Relaxed crystal structures

MnVO4 (Cc), relaxed in r2SCAN+U:
{"group": "Cc", "cell": {"a": 5.703, "b": 9.347, "c": 5.537, "beta": 121.16}, "sites": [["Mn", "4a", 0, 0.8806, 0], ["V", "4a", 0.5126, 0.8834, 0.0539], ["O", "4a", 0.1698, 0.0352, 0.318], ["O", "4a", 0.8511, 0.7208, 0.6836], ["O", "4a", 0.6416, 0.022, 0.3044], ["O", "4a", 0.318, 0.7147, 0.6642]]}

Mn2VO6 (P-1), relaxed in r2SCAN+U:
{"group": "P-1", "cell": {"a": 5.047, "b": 6.099, "c": 7.413, "alpha": 80, "beta": 71, "gamma": 91.07}, "sites": [["Mn", "2i", 0.1829, 0.9202, 0.833], ["Mn", "2i", 0.1508, 0.4213, 0.8333], ["V", "2i", 0.7547, 0.2411, 0.5934], ["O", "2i", 0.1868, 0.1474, 0.9842], ["O", "2i", 0.2117, 0.597, 0.9978], ["O", "2i", 0.0435, 0.2369, 0.6743], ["O", "2i", 0.133, 0.7032, 0.6673], ["O", "2i", 0.5689, 0.9922, 0.6785], ["O", "2i", 0.5456, 0.4311, 0.682]]}

Mn2VO6 (P21), relaxed in r2SCAN+U:
{"group": "P2_1", "cell": {"a": 5.293, "b": 4.432, "c": 7.304, "beta": 94.09}, "sites": [["V", "2a", 0.0848, 0.016, 0.8304], ["Mn", "2a", 0.4167, 0.0103, 0.1679], ["Mn", "2a", 0.7479, 0.0072, 0.4996], ["O", "2a", 0.88, 0.3167, 0.9324], ["O", "2a", 0.2144, 0.3165, 0.2698], ["O", "2a", 0.5464, 0.3144, 0.6016], ["O", "2a", 0.2854, 0.7029, 0.7324], ["O", "2a", 0.6192, 0.7065, 0.064], ["O", "2a", 0.9543, 0.7042, 0.4003]]}
